Relaxed structures: Pm-3m Ca3SnO(100) on Fm-3m HoN(100)

2 cells of Ca3SnO(100) on 4 of HoN(100), with [001] along [001]; the film is strained by +0.7% and +0.7% in the plane and −0.2% along its normal. The learned potential PET-MAD placed the film on the substrate, for up to three pairs of terminations. DFT then relaxed up to 6 Å on each side of the interface, with the rest of the substrate held and the rest of the film rigid, and the same atoms of each slab alone.

The interface (30 Ca, 40 Ho, 40 N, 10 O and 10 Sn atoms), relaxed in r2SCAN+rVV10:
130
Lattice="3.4255 3.4255 0 -6.8509 6.8509 0 0 0 61.44" pbc="T T F"
N -0.004 3.423 6.844
N 3.421 3.423 6.844
Ho -1.713 5.136 6.802
Ho 1.712 5.136 6.802
N -3.43 6.848 6.844
N -0.004 6.848 6.844
Ho -5.138 8.562 6.802
Ho -1.713 8.562 6.802
N 1.709 1.713 9.178
Ho -3.423 3.425 9.197
Ho 0.002 3.425 9.197
N -1.717 5.138 9.178
N 1.709 5.138 9.178
Ho -6.849 6.851 9.197
Ho -3.423 6.851 9.197
N -1.717 8.564 9.178
N 0 0 11.665
Ho -1.713 1.713 11.665
Ho 1.713 1.713 11.665
N -3.425 3.425 11.665
N 0 3.425 11.665
Ho -5.138 5.138 11.665
Ho -1.713 5.138 11.665
N -3.425 6.851 11.665
Ho 0 0 14.088
N -1.713 1.713 14.088
N 1.713 1.713 14.088
Ho -3.425 3.425 14.088
Ho 0 3.425 14.088
N -5.138 5.138 14.088
N -1.713 5.138 14.088
Ho -3.425 6.851 14.088
N 0 0 16.51
Ho -1.713 1.713 16.51
Ho 1.713 1.713 16.51
N -3.425 3.425 16.51
N 0 3.425 16.51
Ho -5.138 5.138 16.51
Ho -1.713 5.138 16.51
N -3.425 6.851 16.51
Ho 0 0 18.932
N -1.713 1.713 18.932
N 1.713 1.713 18.932
Ho -3.425 3.425 18.932
Ho 0 3.425 18.932
N -5.138 5.138 18.932
N -1.713 5.138 18.932
Ho -3.425 6.851 18.932
N 0 0 21.354
Ho -1.713 1.713 21.354
Ho 1.713 1.713 21.354
N -3.425 3.425 21.354
N 0 3.425 21.354
Ho -5.138 5.138 21.354
Ho -1.713 5.138 21.354
N -3.425 6.851 21.354
Ho 0 0 23.776
N -1.713 1.713 23.776
N 1.713 1.713 23.776
Ho -3.425 3.425 23.776
Ho 0 3.425 23.776
N -5.138 5.138 23.776
N -1.713 5.138 23.776
Ho -3.425 6.851 23.776
Ho -1.719 1.719 26.159
N -3.429 3.429 26.22
N 0.005 3.42 26.199
Ho -5.129 5.129 26.236
Ho -1.733 5.159 26.185
N -3.44 6.865 26.2
Ho -5.114 8.54 26.204
N -6.84 6.84 26.25
Ho -0.051 0.05 28.542
N -1.71 1.71 28.453
Ho -0.033 3.458 28.498
N -1.696 5.121 28.473
Ho -3.367 3.367 28.573
N 1.66 1.765 28.657
N -5.112 5.111 28.659
Ho -3.369 6.794 28.72
O -3.557 6.981 30.956
Ca -5.042 5.041 31.088
Ca -5.097 8.522 31.1
Sn 3.328 3.522 33.116
Ca -0.26 3.685 33.191
Ca -3.258 6.683 33.223
Sn -0.033 6.884 33.341
Ca 1.654 1.771 35.468
O -0.058 3.483 35.575
Ca 1.66 5.19 35.566
O -3.482 6.907 35.61
Ca -1.774 8.624 35.586
Ca -1.762 5.187 35.695
Sn -3.482 3.481 37.968
Ca -0.056 3.481 37.968
Sn 3.369 3.481 37.968
Ca -3.482 6.906 37.968
Ca 1.657 1.768 40.367
O -0.056 3.481 40.367
Ca -5.194 5.194 40.367
Ca -1.769 5.194 40.367
Ca 1.657 5.194 40.367
O -3.482 6.906 40.367
Sn -3.482 3.481 42.766
Ca -0.056 3.481 42.766
Sn 3.369 3.481 42.766
Ca -3.482 6.906 42.766
Ca 1.657 1.768 45.165
O -0.056 3.481 45.165
Ca -5.194 5.194 45.165
Ca -1.769 5.194 45.165
Ca 1.657 5.194 45.165
O -3.482 6.906 45.165
Sn -3.482 3.481 47.565
Ca -0.056 3.481 47.565
Sn 3.369 3.481 47.565
Ca -3.482 6.906 47.565
Ca 1.657 1.768 49.84
Ca -1.78 1.78 49.938
O -0.069 3.493 49.911
Ca -5.181 5.181 49.98
O -3.472 6.896 49.992
Ca -1.767 5.191 50.07
Sn 3.378 3.47 52.15
Ca 0.157 3.266 52.326
Ca -3.682 7.107 52.385
Sn -3.474 3.475 52.483
Ca -1.603 5.021 54.539
O -0.107 3.533 54.591
Ca 1.958 4.881 54.576

The strained slab of Pm-3m Ca3SnO(100) alone (30 Ca, 10 O and 10 Sn atoms), relaxed in r2SCAN+rVV10:
50
Lattice="3.4255 3.4255 0 -6.8509 6.8509 0 0 0 38.4" pbc="T T F"
Ca -4.882 4.885 7.415
O -3.528 6.943 7.387
Ca -5.014 8.435 7.484
Sn 3.358 3.49 9.507
Ca -0.24 3.665 9.593
Ca -3.252 6.678 9.637
Sn -3.448 3.448 9.814
Ca 1.667 1.757 11.899
Ca -1.755 1.755 11.994
O -0.039 3.463 11.994
Ca -5.186 5.186 12.023
O -3.479 6.904 12.046
Ca -1.754 5.178 12.12
Sn -0.044 0.045 14.402
Sn -3.47 3.47 14.402
Ca -0.044 3.47 14.402
Ca -3.47 6.896 14.402
Ca -1.757 1.757 16.801
Ca 1.668 1.757 16.801
O -0.044 3.47 16.801
Ca -5.183 5.183 16.801
Ca -1.757 5.183 16.801
O -3.47 6.896 16.801
Sn -0.044 0.045 19.2
Sn -3.47 3.47 19.2
Ca -0.044 3.47 19.2
Ca -3.47 6.896 19.2
Ca -1.757 1.757 21.599
Ca 1.668 1.757 21.599
O -0.044 3.47 21.599
Ca -5.183 5.183 21.599
Ca -1.757 5.183 21.599
O -3.47 6.896 21.599
Sn -0.044 0.045 23.999
Sn -3.47 3.47 23.999
Ca -0.044 3.47 23.999
Ca -3.47 6.896 23.999
Ca 1.668 1.757 26.274
O -0.058 3.482 26.345
Ca -1.768 1.769 26.372
Ca -5.169 5.17 26.413
O -3.46 6.885 26.426
Ca -1.755 5.18 26.504
Sn 3.39 3.459 28.584
Ca 0.168 3.255 28.76
Ca -3.67 7.096 28.819
Sn -3.463 3.464 28.916
O -0.096 3.522 31.025
Ca 1.97 4.87 31.01
Ca -1.591 5.01 30.973
